Relaxed structures from a DFT study of N in place of O at the 180° domain wall on (010) in polar orthorhombic (Pca21) Hf0.5Zr0.5O2

They can include metastable forms and reference structures, such as a clean host or a free molecule. Learned potentials proposed many of the starting structures, and made any amorphous part.

The defect with the wall at one place (Hf28NO111Zr28, charge -1), relaxed in r2SCAN+rVV10:
168
Lattice="5.0629 5.2509 0 -5.0629 5.2509 0 0.001 0.0001 35.2089" pbc="T T T"
O -1.205 1.369 0.216
O -3.752 6.503 0.219
O 1.311 6.503 0.219
O -1.205 6.62 0.216
Hf 0.089 2.799 1.159
Zr -2.445 5.071 1.165
Zr 2.618 5.071 1.165
Hf 0.088 8.05 1.159
O -3.096 3.265 2.101
O 1.966 3.265 2.102
O -0.556 4.554 2.13
O -0.556 9.805 2.13
O -0.548 1.922 2.869
O -3.093 5.897 2.894
O 1.969 5.897 2.893
O -0.548 7.173 2.869
Hf 0.108 0.163 3.865
Hf 0.107 5.415 3.865
Zr -2.424 7.701 3.86
Zr 2.639 7.701 3.859
O -1.143 3.845 4.811
O -3.69 4.013 4.809
O 1.373 4.013 4.808
O -1.143 9.096 4.811
O -1.158 1.219 5.213
O -1.157 6.471 5.215
O -3.704 6.639 5.218
O 1.36 6.638 5.217
Hf 0.102 2.785 6.203
Zr -2.426 5.074 6.212
Zr 2.635 5.075 6.209
Hf 0.105 8.035 6.204
O -3.119 3.278 7.155
O 1.942 3.28 7.154
O -0.575 4.533 7.182
O -0.581 9.781 7.181
O -0.594 1.895 7.872
O -3.135 5.912 7.9
O 1.929 5.911 7.903
O -0.588 7.148 7.877
Hf 0.091 0.157 8.904
Hf 0.099 5.406 8.911
Zr -2.436 7.704 8.899
Zr 2.624 7.697 8.905
O -1.145 3.833 9.843
O -3.7 4.015 9.838
O -1.152 9.086 9.848
O 1.371 4.017 9.851
O -1.171 6.466 10.244
O 3.892 6.462 10.24
O -3.719 6.643 10.236
O 1.346 6.636 10.251
Hf 0.096 2.783 11.25
Zr -2.441 5.073 11.239
Zr 2.639 5.062 11.271
Hf 0.09 8.039 11.255
O -3.127 3.271 12.176
O 1.904 3.287 12.21
O -0.599 4.531 12.215
O -0.588 9.779 12.218
O -0.635 1.893 12.907
O -3.16 5.913 12.9
O -0.596 7.142 12.922
O 1.908 5.911 12.953
Hf 0.076 5.413 13.934
Zr 2.598 7.701 13.929
Hf 0.097 0.197 13.986
Zr -2.476 7.676 13.976
O -1.185 3.864 14.878
O -3.733 3.966 14.864
O 1.338 4.04 14.909
O -1.187 9.113 14.923
O -1.141 6.482 15.302
O 3.84 6.496 15.3
N -3.72 6.621 15.307
O 1.336 6.635 15.31
Hf 0.093 2.772 16.231
Zr -2.484 5.115 16.236
Zr 2.6 5.083 16.273
Hf 0.078 8.048 16.257
O -3.157 3.305 17.244
O 1.925 3.313 17.274
O -0.583 4.563 17.27
O -0.595 9.802 17.275
O -0.587 1.926 17.979
O -3.107 5.909 18.043
O 1.935 5.93 18.013
O -0.586 7.188 17.987
Hf 0.086 5.423 18.94
Zr 2.626 7.724 18.937
Hf 0.098 0.182 18.953
Zr -2.441 7.712 18.953
O -1.173 3.865 19.947
O -3.718 4.025 19.946
O 1.342 4.029 19.947
O -1.17 9.119 19.944
O -1.153 1.241 20.35
O -1.152 6.489 20.357
O -3.704 6.653 20.366
O 1.367 6.658 20.353
Hf 0.095 2.807 21.291
Zr -2.435 5.092 21.293
Zr 2.627 5.095 21.289
Hf 0.098 8.054 21.286
O -3.101 3.288 22.271
O 1.961 3.289 22.269
O -0.56 4.561 22.296
O -0.557 9.813 22.292
O -0.557 1.943 23.036
O -0.556 7.195 23.036
O -3.097 5.902 23.064
O 1.964 5.903 23.061
Hf 0.088 0.184 23.993
Hf 0.088 5.437 23.995
Zr -2.445 7.708 23.985
Zr 2.617 7.707 23.987
O 1.313 3.89 24.945
O -1.202 4.002 24.949
O 1.313 9.14 24.945
O -1.202 9.253 24.948
O -1.172 1.256 25.394
O -1.172 6.508 25.395
O -3.719 6.634 25.392
O 1.344 6.633 25.392
Hf 0.047 2.808 26.309
Zr -2.483 5.081 26.313
Zr 2.581 5.08 26.313
Hf 0.047 8.059 26.31
O -1.831 3.276 27.276
O -4.372 4.56 27.304
O 0.692 4.56 27.304
O -1.831 8.527 27.276
O 0.674 1.936 28.047
O 0.674 7.187 28.047
O -1.844 5.9 28.071
O 3.219 5.9 28.071
Hf 0.023 0.175 29.016
Hf 0.023 5.425 29.016
Zr -2.508 7.706 29.008
Zr 2.555 7.706 29.008
O 1.283 3.861 29.979
O -1.233 4.013 29.977
O 3.83 4.013 29.977
O 1.283 9.112 29.979
O -1.236 1.388 30.397
O -3.783 6.485 30.395
O 1.28 6.485 30.395
O -1.236 6.639 30.398
Hf 0.024 2.797 31.348
Hf 0.024 8.048 31.348
Zr -2.507 5.08 31.354
Zr 2.555 5.08 31.354
O -1.843 3.273 32.302
O -4.387 4.556 32.327
O 0.676 4.556 32.327
O -1.843 8.524 32.302
O 0.689 1.932 33.07
O -1.833 5.894 33.098
O 3.23 5.894 33.098
O 0.689 7.183 33.07
Zr -2.483 7.698 34.048
Zr 2.58 7.698 34.048
Hf 0.047 0.176 34.054
Hf 0.047 5.427 34.054
O -1.173 3.875 34.979
O -3.721 3.998 34.982
O 1.342 3.998 34.982
O -1.173 9.126 34.978
